Relaxed structures from a DFT study of an adlayer of SiF on Si-terminated PtSi(011) (axes b < a < c)

They can include metastable forms and reference structures, such as a clean host or a free molecule. Learned potentials proposed many of the starting structures, and made any amorphous part.

A slab (F8Pt48Si56), relaxed in rev-vdW-DF2 with the first 48 atoms held:
112
Lattice="13.2958 0 0 -5.9615 11.8844 0 0 0 25" pbc="T T F"
Si 6.135 1.099 6
Si 12.101 1.52 6
Si 1.321 4.07 6
Si 7.286 4.491 6
Si -3.494 7.041 6
Si 2.472 7.462 6
Si 4.988 10.012 6
Si -2.342 10.433 6
Pt 3.877 0.831 6.859
Pt 8.06 2.352 6.859
Pt -0.938 3.802 6.859
Pt 3.245 5.323 6.859
Pt 7.544 6.773 6.859
Pt -1.569 8.294 6.859
Pt 2.729 9.744 6.859
Pt 6.912 11.265 6.859
Pt 10.164 0.376 7.21
Pt 1.167 1.826 7.21
Pt 5.35 3.347 7.21
Pt 9.648 4.797 7.21
Pt 0.535 6.318 7.21
Pt 4.834 7.768 7.21
Pt -4.279 9.289 7.21
Pt 0.019 10.739 7.21
Si 7.906 0.108 8.069
Si 10.422 2.658 8.069
Si 3.091 3.079 8.069
Si 5.607 5.629 8.069
Si -1.723 6.051 8.069
Si 0.793 8.601 8.069
Si 6.758 9.022 8.069
Si -4.021 11.572 8.069
Si 4.608 0.151 9.099
Si 7.124 2.701 9.099
Si -0.206 3.122 9.099
Si 2.31 5.672 9.099
Si 8.275 6.093 9.099
Si -2.505 8.643 9.099
Si 3.461 9.065 9.099
Si 5.977 11.615 9.099
Pt 0.567 0.984 9.958
Pt 4.866 2.433 9.958
Pt 9.049 3.955 9.958
Pt 0.051 5.405 9.958
Pt 4.234 6.926 9.958
Pt 8.533 8.376 9.958
Pt -0.58 9.897 9.958
Pt 3.719 11.347 9.958
Pt 6.386 4.972 10.233
Pt -3.261 10.901 10.189
Pt 6.935 0.425 10.339
Pt 11.158 1.963 10.273
Pt 2.132 3.425 10.283
Pt -2.684 6.4 10.302
Pt 1.536 7.911 10.26
Pt 5.806 9.378 10.324
Si 4.105 4.651 11.04
Si -1.944 4.255 11.13
Si 1.777 10.191 11.124
Si 7.767 10.607 11.091
Si 2.894 1.278 11.158
Si 8.917 1.636 11.194
Si 6.513 7.246 11.186
Si -0.727 7.596 11.175
Si 8.086 4.163 12.194
Si 9.183 7.621 12.221
Si -0.435 1.19 12.28
Si 5.603 1.618 12.255
Si 0.68 4.575 12.251
Si 3.26 7.171 12.303
Si -1.477 10.13 12.264
Si 4.416 10.505 12.322
Pt 5.738 3.963 12.781
Pt -3.818 9.984 12.79
Pt 10.557 0.952 13.036
Pt 9.98 5.463 13.035
Pt 0.858 6.903 12.979
Pt 1.541 2.361 13.059
Pt 2.956 4.899 13.091
Pt -1.216 3.395 13.228
Pt 5.223 8.261 13.198
Pt 2.488 9.291 13.28
Pt 6.741 10.747 13.256
Pt 0.434 11.376 13.281
Pt 3.675 0.503 13.37
Pt 7.293 6.374 13.367
Pt 7.855 2.04 13.465
Pt -1.88 7.912 13.479
Si 3.8 2.891 14.136
Si 1.259 0.158 14.174
Si -0.975 5.706 14.217
Si 4.996 5.91 14.203
Si 0.21 8.928 14.195
Si 9.947 3.158 14.312
Si 7.691 8.695 14.269
Si 2.772 11.816 14.258
Si 8.584 5.129 15.102
Si -3.356 8.828 15.275
Si -0.777 11.675 15.398
Si 7.265 3.196 15.535
Si 2.686 9.983 15.634
Si -3.168 11.162 15.726
Si 5.019 4.059 15.791
F 5.457 1.161 16.245
Si 0.419 9.874 16.307
F 9.123 5.881 16.416
F 3.848 9.508 16.641
F -3.001 8.186 16.723
F 7.831 2.494 16.887
F -3.286 11.774 17.227
F 4.498 4.183 17.312
F 0.047 9.178 17.706

A slab (F8Pt48Si56), relaxed in rev-vdW-DF2 with the first 48 atoms held:
112
Lattice="13.2958 0 0 -5.9615 11.8844 0 0 0 25" pbc="T T F"
Si 6.135 1.099 6
Si 12.101 1.52 6
Si 1.321 4.07 6
Si 7.286 4.491 6
Si -3.494 7.041 6
Si 2.472 7.462 6
Si 4.988 10.012 6
Si -2.342 10.433 6
Pt 3.877 0.831 6.859
Pt 8.06 2.352 6.859
Pt -0.938 3.802 6.859
Pt 3.245 5.323 6.859
Pt 7.544 6.773 6.859
Pt -1.569 8.294 6.859
Pt 2.729 9.744 6.859
Pt 6.912 11.265 6.859
Pt 10.164 0.376 7.21
Pt 1.167 1.826 7.21
Pt 5.35 3.347 7.21
Pt 9.648 4.797 7.21
Pt 0.535 6.318 7.21
Pt 4.834 7.768 7.21
Pt -4.279 9.289 7.21
Pt 0.019 10.739 7.21
Si 7.906 0.108 8.069
Si 10.422 2.658 8.069
Si 3.091 3.079 8.069
Si 5.607 5.629 8.069
Si -1.723 6.051 8.069
Si 0.793 8.601 8.069
Si 6.758 9.022 8.069
Si -4.021 11.572 8.069
Si 4.608 0.151 9.099
Si 7.124 2.701 9.099
Si -0.206 3.122 9.099
Si 2.31 5.672 9.099
Si 8.275 6.093 9.099
Si -2.505 8.643 9.099
Si 3.461 9.065 9.099
Si 5.977 11.615 9.099
Pt 0.567 0.984 9.958
Pt 4.866 2.433 9.958
Pt 9.049 3.955 9.958
Pt 0.051 5.405 9.958
Pt 4.234 6.926 9.958
Pt 8.533 8.376 9.958
Pt -0.58 9.897 9.958
Pt 3.719 11.347 9.958
Pt 11.173 1.992 10.21
Pt 6.383 4.944 10.226
Pt 6.94 0.46 10.284
Pt 2.139 3.423 10.275
Pt 1.543 7.928 10.281
Pt 5.807 9.375 10.319
Pt -3.267 10.895 10.266
Pt -2.683 6.384 10.355
Si 4.107 4.656 11.034
Si 8.873 1.69 11.131
Si 1.719 10.213 11.143
Si 2.895 1.287 11.178
Si -1.899 4.241 11.175
Si 6.511 7.233 11.189
Si -0.679 7.584 11.152
Si 7.733 10.617 11.195
Si -0.408 1.23 12.232
Si 8.03 4.149 12.188
Si 5.509 1.567 12.324
Si 0.683 4.637 12.267
Si 3.249 7.185 12.297
Si 9.155 7.589 12.259
Si -1.572 10.138 12.256
Si 4.511 10.47 12.251
Pt 10.547 0.961 12.739
Pt 5.721 3.922 12.803
Pt -3.985 9.913 12.879
Pt 1.558 2.438 13.071
Pt 2.984 4.908 13.092
Pt 9.931 5.391 13.12
Pt 0.906 6.979 13.071
Pt 0.421 11.299 13.063
Pt 5.188 8.307 13.193
Pt -1.884 7.859 13.273
Pt 2.54 9.399 13.251
Pt 3.581 0.402 13.44
Pt -1.158 3.372 13.355
Pt 7.225 6.392 13.445
Pt 7.861 1.942 13.473
Pt 6.593 10.933 13.695
Si 3.812 2.819 14.156
Si -0.975 5.731 14.154
Si 7.531 8.695 14.203
Si 0.351 9.092 14.235
Si 2.851 11.701 14.202
Si 1.238 0.368 14.262
Si 9.781 3.184 14.319
Si 4.965 5.874 14.268
Si 8.434 5.219 15.148
Si 4.981 11.815 15.318
Si -1.661 8.967 15.416
Si 11.536 2.229 15.496
Si 7.235 3.137 15.521
Si -2.74 11.062 15.525
Si 4.992 3.98 15.829
Si -5.012 10.237 15.78
F 9.017 5.989 16.439
F 5.022 10.989 16.708
F -1.749 8.123 16.786
F 3.581 0.006 16.873
F 7.76 2.41 16.877
F -1.205 2.853 16.875
F 7.671 10.482 17.244
F 4.508 4.074 17.365

A slab (F8Pt48Si56), relaxed in rev-vdW-DF2 with the first 48 atoms held:
112
Lattice="13.2958 0 0 -5.9615 11.8844 0 0 0 25" pbc="T T F"
Si 6.135 1.099 6
Si 12.101 1.52 6
Si 1.321 4.07 6
Si 7.286 4.491 6
Si -3.494 7.041 6
Si 2.472 7.462 6
Si 4.988 10.012 6
Si -2.342 10.433 6
Pt 3.877 0.831 6.859
Pt 8.06 2.352 6.859
Pt -0.938 3.802 6.859
Pt 3.245 5.323 6.859
Pt 7.544 6.773 6.859
Pt -1.569 8.294 6.859
Pt 2.729 9.744 6.859
Pt 6.912 11.265 6.859
Pt 10.164 0.376 7.21
Pt 1.167 1.826 7.21
Pt 5.35 3.347 7.21
Pt 9.648 4.797 7.21
Pt 0.535 6.318 7.21
Pt 4.834 7.768 7.21
Pt -4.279 9.289 7.21
Pt 0.019 10.739 7.21
Si 7.906 0.108 8.069
Si 10.422 2.658 8.069
Si 3.091 3.079 8.069
Si 5.607 5.629 8.069
Si -1.723 6.051 8.069
Si 0.793 8.601 8.069
Si 6.758 9.022 8.069
Si -4.021 11.572 8.069
Si 4.608 0.151 9.099
Si 7.124 2.701 9.099
Si -0.206 3.122 9.099
Si 2.31 5.672 9.099
Si 8.275 6.093 9.099
Si -2.505 8.643 9.099
Si 3.461 9.065 9.099
Si 5.977 11.615 9.099
Pt 0.567 0.984 9.958
Pt 4.866 2.433 9.958
Pt 9.049 3.955 9.958
Pt 0.051 5.405 9.958
Pt 4.234 6.926 9.958
Pt 8.533 8.376 9.958
Pt -0.58 9.897 9.958
Pt 3.719 11.347 9.958
Pt 6.38 4.933 10.184
Pt -3.273 10.891 10.243
Pt 6.947 0.462 10.287
Pt 11.157 1.958 10.288
Pt 2.146 3.426 10.31
Pt 1.529 7.913 10.252
Pt 5.8 9.364 10.339
Pt -2.673 6.401 10.352
Si 6.553 7.219 11.047
Si -1.927 4.253 11.118
Si 4.114 4.649 11.061
Si 2.887 1.282 11.171
Si 8.917 1.643 11.192
Si -0.701 7.597 11.219
Si 1.729 10.204 11.15
Si 7.757 10.609 11.171
Si 8.134 4.197 12.237
Si 9.251 7.58 12.249
Si 4.432 10.517 12.181
Si -0.335 1.247 12.277
Si 5.552 1.6 12.278
Si 0.734 4.622 12.275
Si 3.242 7.166 12.285
Si -1.541 10.145 12.262
Pt 5.762 3.924 12.751
Pt -3.899 9.891 12.891
Pt 0.91 6.96 13.012
Pt 10.647 0.907 13.057
Pt 1.598 2.4 13.14
Pt 3.02 4.898 13.147
Pt 7.238 6.35 13.111
Pt 0.469 11.359 13.059
Pt -1.168 3.419 13.202
Pt 10.038 5.483 13.208
Pt 3.681 0.413 13.333
Pt 5.208 8.357 13.287
Pt 7.879 2.008 13.433
Pt 2.526 9.361 13.358
Pt -1.77 7.946 13.53
Pt 6.786 10.908 13.508
Si 7.555 8.664 14.088
Si 3.911 2.826 14.182
Si 9.941 3.118 14.203
Si 5.047 5.852 14.201
Si 0.235 9.158 14.188
Si -0.872 5.701 14.287
Si 2.609 11.764 14.349
Si 1.327 0.288 14.416
Si 4.093 9.316 15.194
Si 5.055 11.483 15.161
Si 7.611 3.395 15.544
Si 9.064 5.386 15.459
Si -2.75 11.272 15.511
Si -2.556 8.879 15.654
Si 5.261 4.013 15.777
Si 8.655 7.717 15.947
F 11.366 0.436 16.486
F 10.211 5.098 16.597
F 3.883 8.52 16.572
F 3.86 0.156 16.779
F 8.026 2.588 16.894
F -1.605 8.512 16.925
F 4.81 4.119 17.323
F 7.869 7.973 17.341

A slab (F8Pt48Si56), relaxed in rev-vdW-DF2 with the first 48 atoms held:
112
Lattice="13.2958 0 0 -5.9615 11.8844 0 0 0 25" pbc="T T F"
Si 6.135 1.099 6
Si 12.101 1.52 6
Si 1.321 4.07 6
Si 7.286 4.491 6
Si -3.494 7.041 6
Si 2.472 7.462 6
Si 4.988 10.012 6
Si -2.342 10.433 6
Pt 3.877 0.831 6.859
Pt 8.06 2.352 6.859
Pt -0.938 3.802 6.859
Pt 3.245 5.323 6.859
Pt 7.544 6.773 6.859
Pt -1.569 8.294 6.859
Pt 2.729 9.744 6.859
Pt 6.912 11.265 6.859
Pt 10.164 0.376 7.21
Pt 1.167 1.826 7.21
Pt 5.35 3.347 7.21
Pt 9.648 4.797 7.21
Pt 0.535 6.318 7.21
Pt 4.834 7.768 7.21
Pt -4.279 9.289 7.21
Pt 0.019 10.739 7.21
Si 7.906 0.108 8.069
Si 10.422 2.658 8.069
Si 3.091 3.079 8.069
Si 5.607 5.629 8.069
Si -1.723 6.051 8.069
Si 0.793 8.601 8.069
Si 6.758 9.022 8.069
Si -4.021 11.572 8.069
Si 4.608 0.151 9.099
Si 7.124 2.701 9.099
Si -0.206 3.122 9.099
Si 2.31 5.672 9.099
Si 8.275 6.093 9.099
Si -2.505 8.643 9.099
Si 3.461 9.065 9.099
Si 5.977 11.615 9.099
Pt 0.567 0.984 9.958
Pt 4.866 2.433 9.958
Pt 9.049 3.955 9.958
Pt 0.051 5.405 9.958
Pt 4.234 6.926 9.958
Pt 8.533 8.376 9.958
Pt -0.58 9.897 9.958
Pt 3.719 11.347 9.958
Pt 6.365 4.946 10.238
Pt 1.525 7.918 10.243
Pt -3.261 10.904 10.214
Pt 6.939 0.458 10.282
Pt 11.154 1.956 10.305
Pt 2.156 3.42 10.316
Pt -2.68 6.415 10.347
Pt 5.824 9.361 10.316
Si -1.95 4.258 11.117
Si 4.094 4.667 11.145
Si 1.75 10.2 11.143
Si 7.755 10.599 11.133
Si 2.913 1.273 11.159
Si 8.921 1.623 11.175
Si 6.525 7.225 11.204
Si -0.73 7.644 11.209
Si -0.377 1.203 12.246
Si 8.081 4.138 12.202
Si 0.749 4.586 12.18
Si 9.23 7.561 12.225
Si 4.525 10.428 12.192
Si 5.557 1.599 12.281
Si -1.525 10.117 12.273
Si 3.414 7.166 12.355
Pt 5.733 3.947 12.832
Pt -3.87 9.889 12.787
Pt 0.991 6.991 12.915
Pt 0.469 11.32 13.039
Pt 10.656 0.887 13.109
Pt 1.561 2.369 13.071
Pt 10.004 5.39 13.119
Pt -1.166 3.421 13.199
Pt 3.671 0.406 13.337
Pt 2.619 9.322 13.282
Pt 7.895 1.942 13.418
Pt 2.973 4.901 13.395
Pt 7.351 6.347 13.359
Pt 6.78 10.785 13.472
Pt -1.829 7.908 13.609
Pt 5.269 8.119 13.882
Si 3.889 2.762 14.187
Si -0.907 5.713 14.198
Si 0.234 9.107 14.174
Si 1.284 0.276 14.329
Si 9.974 3.087 14.292
Si 7.771 8.67 14.343
Si 2.641 11.662 14.26
Si 5.097 5.753 14.486
Si 1.367 5.699 14.994
Si 8.526 5.054 15.134
Si 5.19 11.465 15.146
Si -3.268 8.869 15.36
Si 3.968 9.457 15.352
Si 7.358 3.016 15.542
Si -2.882 11.219 15.479
Si 5.144 3.793 15.909
F 1.758 6.542 16.311
F 11.532 0.452 16.443
F 9.057 5.821 16.447
F 7.981 2.272 16.848
F -2.991 8.219 16.816
F 3.334 9.066 16.773
F -2.222 11.858 16.809
F 4.637 3.836 17.442

A slab (F12Pt48Si60), relaxed in rev-vdW-DF2 with the first 48 atoms held:
120
Lattice="13.2958 0 0 -5.9615 11.8844 0 0 0 25" pbc="T T F"
Si 6.135 1.099 6
Si 12.101 1.52 6
Si 1.321 4.07 6
Si 7.286 4.491 6
Si -3.494 7.041 6
Si 2.472 7.462 6
Si 4.988 10.012 6
Si -2.342 10.433 6
Pt 3.877 0.831 6.859
Pt 8.06 2.352 6.859
Pt -0.938 3.802 6.859
Pt 3.245 5.323 6.859
Pt 7.544 6.773 6.859
Pt -1.569 8.294 6.859
Pt 2.729 9.744 6.859
Pt 6.912 11.265 6.859
Pt 10.164 0.376 7.21
Pt 1.167 1.826 7.21
Pt 5.35 3.347 7.21
Pt 9.648 4.797 7.21
Pt 0.535 6.318 7.21
Pt 4.834 7.768 7.21
Pt -4.279 9.289 7.21
Pt 0.019 10.739 7.21
Si 7.906 0.108 8.069
Si 10.422 2.658 8.069
Si 3.091 3.079 8.069
Si 5.607 5.629 8.069
Si -1.723 6.051 8.069
Si 0.793 8.601 8.069
Si 6.758 9.022 8.069
Si -4.021 11.572 8.069
Si 4.608 0.151 9.099
Si 7.124 2.701 9.099
Si -0.206 3.122 9.099
Si 2.31 5.672 9.099
Si 8.275 6.093 9.099
Si -2.505 8.643 9.099
Si 3.461 9.065 9.099
Si 5.977 11.615 9.099
Pt 0.567 0.984 9.958
Pt 4.866 2.433 9.958
Pt 9.049 3.955 9.958
Pt 0.051 5.405 9.958
Pt 4.234 6.926 9.958
Pt 8.533 8.376 9.958
Pt -0.58 9.897 9.958
Pt 3.719 11.347 9.958
Pt 11.17 1.964 10.22
Pt 6.374 4.929 10.193
Pt 1.532 7.927 10.19
Pt -3.276 10.884 10.244
Pt 6.923 0.475 10.303
Pt 2.153 3.409 10.33
Pt 5.788 9.37 10.298
Pt -2.695 6.375 10.37
Si -1.908 4.237 11.12
Si 4.099 4.651 11.13
Si 6.525 7.23 11.052
Si 1.704 10.218 11.06
Si 2.916 1.261 11.177
Si 8.903 1.669 11.167
Si -0.76 7.64 11.166
Si 7.752 10.566 11.193
Si 0.723 4.505 12.191
Si -0.356 1.136 12.264
Si 5.612 1.538 12.317
Si 8.138 4.168 12.271
Si 3.319 7.077 12.287
Si 9.274 7.488 12.288
Si -1.534 10.07 12.324
Si 4.552 10.387 12.284
Pt 0.906 6.886 12.747
Pt 10.549 0.874 12.809
Pt 5.73 3.896 12.769
Pt -3.917 9.81 12.883
Pt 2.53 9.264 13.032
Pt 1.617 2.305 13.113
Pt 7.235 6.34 13.081
Pt 0.479 11.243 13.147
Pt -1.126 3.3 13.228
Pt 3.724 0.357 13.332
Pt 10.057 5.36 13.344
Pt 2.909 4.898 13.413
Pt 7.875 1.997 13.502
Pt -1.696 7.905 13.604
Pt 6.729 10.856 13.563
Pt 5.107 8.213 13.669
Si 2.74 11.627 14.074
Si 3.932 2.801 14.208
Si -0.789 5.652 14.194
Si 7.503 8.598 14.157
Si 1.381 0.179 14.344
Si 9.927 3.004 14.294
Si 5.067 5.786 14.319
Si 0.389 8.95 14.258
Si 1.38 5.605 15.246
Si 11.832 2.292 15.471
Si -2.752 11.203 15.525
Si 7.548 3.31 15.617
Si 9.007 5.33 15.559
Si 3.943 8.582 15.733
Si -2.55 8.802 15.676
Si 6.01 11.813 15.677
Si 5.241 3.94 15.87
Si 8.645 7.682 16.003
Si 1.679 7.877 15.978
Si 3.853 10.922 16.042
F 1.605 4.604 16.498
F -0.904 3.118 16.73
F 10.135 5.03 16.707
F 3.834 0.116 16.783
F 7.991 2.493 16.946
F 4.786 7.87 16.933
F -1.613 8.488 16.966
F 6.923 11.402 16.96
F 4.778 4.053 17.405
F 7.949 7.966 17.431
F 3.135 11.388 17.41
F 1.293 8.089 17.531

A slab (F12Pt48Si60), relaxed in rev-vdW-DF2 with the first 48 atoms held:
120
Lattice="13.2958 0 0 -5.9615 11.8844 0 0 0 25" pbc="T T F"
Si 6.135 1.099 6
Si 12.101 1.52 6
Si 1.321 4.07 6
Si 7.286 4.491 6
Si -3.494 7.041 6
Si 2.472 7.462 6
Si 4.988 10.012 6
Si -2.342 10.433 6
Pt 3.877 0.831 6.859
Pt 8.06 2.352 6.859
Pt -0.938 3.802 6.859
Pt 3.245 5.323 6.859
Pt 7.544 6.773 6.859
Pt -1.569 8.294 6.859
Pt 2.729 9.744 6.859
Pt 6.912 11.265 6.859
Pt 10.164 0.376 7.21
Pt 1.167 1.826 7.21
Pt 5.35 3.347 7.21
Pt 9.648 4.797 7.21
Pt 0.535 6.318 7.21
Pt 4.834 7.768 7.21
Pt -4.279 9.289 7.21
Pt 0.019 10.739 7.21
Si 7.906 0.108 8.069
Si 10.422 2.658 8.069
Si 3.091 3.079 8.069
Si 5.607 5.629 8.069
Si -1.723 6.051 8.069
Si 0.793 8.601 8.069
Si 6.758 9.022 8.069
Si -4.021 11.572 8.069
Si 4.608 0.151 9.099
Si 7.124 2.701 9.099
Si -0.206 3.122 9.099
Si 2.31 5.672 9.099
Si 8.275 6.093 9.099
Si -2.505 8.643 9.099
Si 3.461 9.065 9.099
Si 5.977 11.615 9.099
Pt 0.567 0.984 9.958
Pt 4.866 2.433 9.958
Pt 9.049 3.955 9.958
Pt 0.051 5.405 9.958
Pt 4.234 6.926 9.958
Pt 8.533 8.376 9.958
Pt -0.58 9.897 9.958
Pt 3.719 11.347 9.958
Pt 6.973 0.492 10.256
Pt 11.142 1.951 10.321
Pt 2.161 3.46 10.264
Pt 6.33 4.927 10.308
Pt -2.656 6.434 10.256
Pt 1.514 7.893 10.321
Pt 5.827 9.402 10.264
Pt -3.299 10.869 10.308
Si 2.926 1.28 11.128
Si -1.901 4.255 11.124
Si 6.593 7.222 11.128
Si 1.767 10.197 11.124
Si 8.902 1.679 11.212
Si 4.093 4.644 11.216
Si -0.727 7.621 11.212
Si 7.759 10.587 11.215
Si 5.52 1.683 12.219
Si 0.697 4.627 12.207
Si 9.187 7.625 12.219
Si 4.362 10.57 12.208
Si -0.455 1.193 12.272
Si 8.052 4.2 12.262
Si 3.213 7.133 12.274
Si -1.578 10.143 12.263
Pt 1.54 2.414 12.831
Pt 10.047 5.418 12.84
Pt 5.207 8.357 12.831
Pt 0.418 11.36 12.84
Pt 10.588 0.945 13.099
Pt 5.796 3.957 13.086
Pt 0.959 6.886 13.098
Pt -3.836 9.9 13.086
Pt 3.693 0.481 13.377
Pt -1.153 3.435 13.368
Pt 7.36 6.424 13.377
Pt 2.514 9.376 13.369
Pt 7.875 1.957 13.482
Pt 3.064 4.871 13.492
Pt -1.757 7.9 13.48
Pt 6.728 10.816 13.489
Si 1.383 0.234 14.216
Si 9.861 3.248 14.24
Si 5.051 6.176 14.217
Si 0.23 9.189 14.239
Si -1.392 5.726 14.531
Si 2.27 11.666 14.531
Si 3.308 2.702 14.578
Si 6.979 8.646 14.575
Si 6.169 2.635 15.099
Si 1.308 5.513 15.11
Si -3.461 8.578 15.1
Si 4.977 11.458 15.11
Si 4.869 0.643 15.508
Si 0.015 3.507 15.498
Si 8.537 6.584 15.507
Si 3.683 9.453 15.498
Si 1.552 1.794 15.985
Si 10.111 4.872 15.966
Si 5.222 7.741 15.984
Si 0.479 10.813 15.965
F 11.354 0.448 16.406
F 6.574 3.519 16.39
F 1.724 6.387 16.406
F -3.055 9.462 16.39
F 4.019 0.736 16.898
F -0.863 3.653 16.867
F 7.685 6.677 16.896
F 2.805 9.596 16.868
F 1.482 1.431 17.547
F 10.011 4.564 17.54
F 5.152 7.381 17.547
F 0.382 10.505 17.539

A slab (F12Pt48Si60), relaxed in rev-vdW-DF2 with the first 48 atoms held:
120
Lattice="13.2958 0 0 -5.9615 11.8844 0 0 0 25" pbc="T T F"
Si 6.135 1.099 6
Si 12.101 1.52 6
Si 1.321 4.07 6
Si 7.286 4.491 6
Si -3.494 7.041 6
Si 2.472 7.462 6
Si 4.988 10.012 6
Si -2.342 10.433 6
Pt 3.877 0.831 6.859
Pt 8.06 2.352 6.859
Pt -0.938 3.802 6.859
Pt 3.245 5.323 6.859
Pt 7.544 6.773 6.859
Pt -1.569 8.294 6.859
Pt 2.729 9.744 6.859
Pt 6.912 11.265 6.859
Pt 10.164 0.376 7.21
Pt 1.167 1.826 7.21
Pt 5.35 3.347 7.21
Pt 9.648 4.797 7.21
Pt 0.535 6.318 7.21
Pt 4.834 7.768 7.21
Pt -4.279 9.289 7.21
Pt 0.019 10.739 7.21
Si 7.906 0.108 8.069
Si 10.422 2.658 8.069
Si 3.091 3.079 8.069
Si 5.607 5.629 8.069
Si -1.723 6.051 8.069
Si 0.793 8.601 8.069
Si 6.758 9.022 8.069
Si -4.021 11.572 8.069
Si 4.608 0.151 9.099
Si 7.124 2.701 9.099
Si -0.206 3.122 9.099
Si 2.31 5.672 9.099
Si 8.275 6.093 9.099
Si -2.505 8.643 9.099
Si 3.461 9.065 9.099
Si 5.977 11.615 9.099
Pt 0.567 0.984 9.958
Pt 4.866 2.433 9.958
Pt 9.049 3.955 9.958
Pt 0.051 5.405 9.958
Pt 4.234 6.926 9.958
Pt 8.533 8.376 9.958
Pt -0.58 9.897 9.958
Pt 3.719 11.347 9.958
Pt 6.974 0.49 10.26
Pt 11.143 1.953 10.316
Pt 2.16 3.461 10.261
Pt 6.329 4.924 10.315
Pt -2.655 6.432 10.26
Pt 1.514 7.895 10.316
Pt 5.827 9.403 10.26
Pt -3.3 10.866 10.315
Si 2.92 1.282 11.126
Si -1.895 4.253 11.125
Si 6.587 7.224 11.125
Si 1.773 10.195 11.125
Si 8.904 1.677 11.213
Si 4.09 4.647 11.214
Si -0.724 7.618 11.213
Si 7.757 10.589 11.213
Si 5.516 1.671 12.213
Si 0.702 4.641 12.213
Si 9.183 7.613 12.213
Si 4.369 10.584 12.213
Si -0.442 1.21 12.269
Si 8.041 4.182 12.268
Si 3.226 7.151 12.269
Si -1.588 10.124 12.269
Pt 1.554 2.43 12.838
Pt 10.037 5.402 12.838
Pt 5.221 8.372 12.837
Pt 0.407 11.344 12.837
Pt 10.598 0.967 13.096
Pt 5.785 3.939 13.096
Pt 0.97 6.908 13.096
Pt -3.845 9.881 13.096
Pt 3.68 0.472 13.372
Pt -1.136 3.444 13.37
Pt 7.347 6.415 13.371
Pt 2.531 9.386 13.371
Pt 7.873 1.93 13.482
Pt 3.06 4.899 13.484
Pt -1.755 7.872 13.482
Pt 6.725 10.841 13.482
Si 1.383 0.252 14.226
Si 9.865 3.226 14.228
Si 5.052 6.196 14.228
Si 0.236 9.168 14.227
Si 3.373 2.727 14.553
Si -1.435 5.701 14.552
Si 7.041 8.67 14.552
Si 2.228 11.643 14.552
Si 6.145 2.587 15.107
Si 1.327 5.554 15.107
Si -3.484 8.529 15.106
Si 4.995 11.498 15.106
Si 4.858 0.582 15.5
Si 0.043 3.546 15.498
Si 8.527 6.522 15.498
Si 3.71 9.492 15.499
Si 1.601 1.841 15.976
Si 10.088 4.817 15.976
Si 5.27 7.788 15.977
Si 0.455 10.759 15.976
F 11.374 0.487 16.401
F 6.562 3.461 16.401
F 1.744 6.428 16.402
F -3.068 9.402 16.401
F 3.99 0.698 16.878
F -0.827 3.663 16.875
F 7.657 6.636 16.875
F 2.838 9.607 16.875
F 1.517 1.509 17.545
F 10.003 4.489 17.546
F 5.188 7.46 17.547
F 0.37 10.43 17.546

A slab (F12Pt48Si60), relaxed in rev-vdW-DF2 with the first 48 atoms held:
120
Lattice="13.2958 0 0 -5.9615 11.8844 0 0 0 25" pbc="T T F"
Si 6.135 1.099 6
Si 12.101 1.52 6
Si 1.321 4.07 6
Si 7.286 4.491 6
Si -3.494 7.041 6
Si 2.472 7.462 6
Si 4.988 10.012 6
Si -2.342 10.433 6
Pt 3.877 0.831 6.859
Pt 8.06 2.352 6.859
Pt -0.938 3.802 6.859
Pt 3.245 5.323 6.859
Pt 7.544 6.773 6.859
Pt -1.569 8.294 6.859
Pt 2.729 9.744 6.859
Pt 6.912 11.265 6.859
Pt 10.164 0.376 7.21
Pt 1.167 1.826 7.21
Pt 5.35 3.347 7.21
Pt 9.648 4.797 7.21
Pt 0.535 6.318 7.21
Pt 4.834 7.768 7.21
Pt -4.279 9.289 7.21
Pt 0.019 10.739 7.21
Si 7.906 0.108 8.069
Si 10.422 2.658 8.069
Si 3.091 3.079 8.069
Si 5.607 5.629 8.069
Si -1.723 6.051 8.069
Si 0.793 8.601 8.069
Si 6.758 9.022 8.069
Si -4.021 11.572 8.069
Si 4.608 0.151 9.099
Si 7.124 2.701 9.099
Si -0.206 3.122 9.099
Si 2.31 5.672 9.099
Si 8.275 6.093 9.099
Si -2.505 8.643 9.099
Si 3.461 9.065 9.099
Si 5.977 11.615 9.099
Pt 0.567 0.984 9.958
Pt 4.866 2.433 9.958
Pt 9.049 3.955 9.958
Pt 0.051 5.405 9.958
Pt 4.234 6.926 9.958
Pt 8.533 8.376 9.958
Pt -0.58 9.897 9.958
Pt 3.719 11.347 9.958
Pt -2.682 6.438 10.239
Pt 6.972 0.489 10.26
Pt 11.146 1.964 10.3
Pt 2.149 3.407 10.35
Pt 6.354 4.932 10.312
Pt 1.504 7.897 10.333
Pt 5.835 9.398 10.269
Pt -3.281 10.863 10.253
Si 2.909 1.259 11.145
Si -1.919 4.274 11.082
Si 1.758 10.208 11.149
Si 8.914 1.672 11.222
Si 4.096 4.655 11.165
Si 6.616 7.215 11.176
Si -0.736 7.608 11.179
Si 7.783 10.567 11.229
Si 5.573 1.717 12.191
Si 0.729 4.608 12.164
Si 3.135 7.18 12.248
Si 4.317 10.544 12.216
Si -0.407 1.161 12.257
Si 8.085 4.207 12.29
Si 9.189 7.635 12.253
Si -1.511 10.16 12.25
Pt 10.053 5.441 12.847
Pt 5.156 8.325 12.809
Pt 0.428 11.418 12.881
Pt 10.62 0.907 13.036
Pt -3.751 9.922 12.964
Pt 5.818 4.008 13.101
Pt 1.517 2.41 13.215
Pt 0.895 6.856 13.191
Pt -1.168 3.392 13.252
Pt 3.693 0.555 13.381
Pt 3.032 4.952 13.414
Pt -1.759 7.901 13.403
Pt 2.447 9.367 13.394
Pt 7.963 1.947 13.507
Pt 7.42 6.505 13.515
Pt 6.688 10.795 13.455
Si 1.442 0.089 14.211
Si 3.887 2.864 14.228
Si 9.908 3.252 14.243
Si 5.035 6.192 14.199
Si 0.177 9.206 14.249
Si -1.303 5.699 14.439
Si 6.705 8.576 14.702
Si 2.112 11.675 14.705
Si 0.319 3.391 15.118
Si 4.628 11.487 15.085
Si 6.291 2.563 15.158
Si 1.389 5.502 15.152
Si -3.392 8.732 15.214
Si 3.565 9.37 15.542
Si 4.771 0.68 15.571
Si 8.714 6.662 15.585
Si 8.08 10.329 15.717
Si 10.264 4.896 15.92
Si 5.007 7.627 16.039
Si 0.277 10.789 16.026
F 11.065 0.503 16.34
F 6.687 3.479 16.428
F -2.366 9.219 16.394
F 0.07 2.615 16.498
F 1.743 6.267 16.523
F 3.796 1.017 16.829
F 2.698 9.609 16.907
F 7.848 6.767 16.966
F 7.387 10.656 17.137
F 10.517 4.516 17.466
F 5.074 7.18 17.578
F 0.232 10.413 17.587
